Relaxed surfaces of CaAlGeN3 (Cc)

Miller indices refer to the conventional cell with roughly a = 10.0 Å, b = 5.8 Å, c = 5.2 Å, beta = 90.3°. A slab's termination, or an adsorbate's site, needn't be the most stable one. Unless it was free, the lattice is the bulk crystal's, which may come from another functional.

A (010) slab (8 Al, 8 Ca, 8 Ge and 24 N atoms), relaxed in r2SCAN+rVV10:
48
Lattice="5.1461 0 0 0.0128 10.0656 0 0 0 25.0669" pbc="T T F"
N 3.311 2.042 7.544
N 3.31 8.048 7.539
Ca 1.366 5.05 7.708
Al 1.643 1.699 8.016
Ge 1.682 8.369 8.058
N 3.689 5.034 8.227
N 1.207 10.062 8.439
Ca 4 0.018 8.476
Ge 3.967 3.309 8.662
Al 4.006 6.769 8.697
N 0.722 7.052 8.838
N 0.693 3.023 8.853
N 3.256 2.944 10.399
N 3.288 7.101 10.425
Ge 1.435 3.32 10.592
Al 1.463 6.733 10.574
Ca 1.308 0.002 10.881
N 3.794 10.053 11.069
N 1.188 5.02 11.201
Ca 3.865 5.027 11.426
Al 4.02 1.76 11.62
Ge 4.006 8.301 11.592
N 0.707 2.1 11.751
N 0.695 7.952 11.777
N 3.28 2.1 13.316
N 3.268 7.952 13.29
Al 1.447 1.76 13.447
Ge 1.433 8.301 13.475
Ca 1.292 5.027 13.641
N 3.761 5.02 13.866
N 1.221 10.053 13.998
Ca 3.881 0.002 14.186
Ge 4.008 3.32 14.475
Al 4.036 6.733 14.493
N 0.715 7.101 14.642
N 0.683 2.944 14.667
N 3.266 3.023 16.214
N 3.295 7.052 16.229
Ge 1.394 3.309 16.405
Al 1.433 6.769 16.37
Ca 1.427 0.018 16.591
N 3.78 10.062 16.628
N 1.116 5.034 16.84
Ge 4.255 8.369 17.009
Al 4.216 1.699 17.051
Ca 3.939 5.05 17.358
N 0.738 2.042 17.523
N 0.737 8.048 17.528

A (310) slab (8 Al, 8 Ca, 8 Ge and 24 N atoms), relaxed in r2SCAN+rVV10 with the first 24 atoms held:
48
Lattice="5.1461 0 0 0.0064 10.0196 0 0 0 25.1783" pbc="T T F"
N 0.737 0.34 10.411
N 1.212 6.308 10.466
Al 4.045 0.057 10.633
Ca 3.873 6.577 10.605
Ge 4.02 3.311 10.724
N 0.714 3.301 11.11
N 3.31 1.682 11.191
Al 1.472 1.629 11.546
Ge 1.447 4.933 11.667
Ca 1.3 8.413 11.672
N 3.785 8.667 11.836
N 3.287 4.602 11.866
N 0.737 5.334 13.312
N 1.206 1.283 13.367
Ca 3.867 1.552 13.507
Al 4.045 5.052 13.534
Ge 4.02 8.305 13.625
N 0.714 8.296 14.011
N 3.31 6.677 14.092
Al 1.472 6.624 14.447
Ca 1.294 3.387 14.573
Ge 1.447 9.927 14.568
N 3.779 3.642 14.737
N 3.287 9.597 14.767
Ca 3.864 1.617 7.514
N 0.769 5.254 7.541
N 1.166 1.377 7.55
Al 4.224 5.133 7.95
Ge 4.112 8.272 8.169
N 3.296 6.704 8.271
N 0.722 8.319 8.284
Al 1.438 6.569 8.559
Ge 1.389 0.038 8.696
Ca 1.317 3.378 8.71
N 3.736 3.638 8.902
N 3.291 9.701 8.893
N 0.714 0.283 16.258
N 1.158 6.336 16.331
Ca 3.9 6.697 16.481
Al 3.994 9.965 16.532
Ge 3.993 3.311 16.56
N 3.301 1.671 16.925
Al 1.541 1.667 17.043
N 0.7 3.292 16.96
Ge 1.636 4.846 17.177
N 3.332 4.678 17.6
N 3.693 8.584 17.645
Ca 1.328 8.422 17.731

A (010) slab (12 Al, 12 Ca, 12 Ge and 36 N atoms), relaxed in r2SCAN+rVV10 with the first 24 atoms held:
72
Lattice="5.1461 0 0 0.0128 10.0656 0 0 0 30.8428" pbc="T T F"
N 3.316 2.074 13.31
N 3.3 7.99 13.286
Al 1.478 1.74 13.443
Ge 1.46 8.328 13.472
Ca 1.307 5.039 13.595
N 3.792 5.025 13.897
N 1.225 10.058 14.057
Ca 3.873 0.006 14.36
Ge 4.027 3.296 14.483
Al 4.057 6.773 14.512
N 0.75 7.107 14.645
N 0.721 2.957 14.669
N 3.294 2.957 16.174
N 3.323 7.107 16.198
Al 1.484 6.773 16.33
Ge 1.454 3.296 16.36
Ca 1.3 0.006 16.483
N 3.798 10.058 16.785
N 1.219 5.025 16.945
Ca 3.88 5.039 17.248
Al 4.051 1.74 17.4
Ge 4.033 8.328 17.371
N 0.743 2.074 17.533
N 0.727 7.99 17.557
N 3.341 2.054 7.537
N 3.336 8.033 7.529
Ca 1.395 5.054 7.729
Al 1.67 1.706 7.994
Ge 1.707 8.366 8.036
N 3.724 5.035 8.239
Ca 4.026 0.014 8.428
N 1.231 10.064 8.386
Ge 3.996 3.308 8.67
Al 4.032 6.77 8.707
N 0.748 7.066 8.845
N 0.722 3.014 8.857
N 3.288 2.947 10.408
N 3.319 7.102 10.436
Ge 1.466 3.313 10.594
Al 1.492 6.745 10.577
Ca 1.332 0.005 10.819
N 3.82 10.055 10.995
N 1.212 5.021 11.189
Ca 3.889 5.029 11.434
Al 4.048 1.738 11.617
Ge 4.03 8.327 11.589
N 0.74 2.086 11.753
N 0.725 7.974 11.78
N 3.313 2.086 19.09
N 3.298 7.974 19.063
Al 1.475 1.738 19.226
Ge 1.457 8.327 19.254
Ca 1.316 5.029 19.409
N 3.785 5.021 19.654
N 1.246 10.055 19.848
Ca 3.905 0.005 20.023
Ge 4.039 3.313 20.249
Al 4.065 6.745 20.265
N 0.715 2.947 20.435
N 0.746 7.102 20.407
N 3.295 3.014 21.986
N 3.321 7.066 21.998
Al 1.459 6.77 22.135
Ge 1.423 3.308 22.173
Ca 1.453 0.014 22.415
N 3.804 10.064 22.457
N 1.15 5.035 22.604
Al 4.243 1.706 22.849
Ge 4.28 8.366 22.807
Ca 3.968 5.054 23.114
N 0.768 2.054 23.306
N 0.763 8.033 23.314
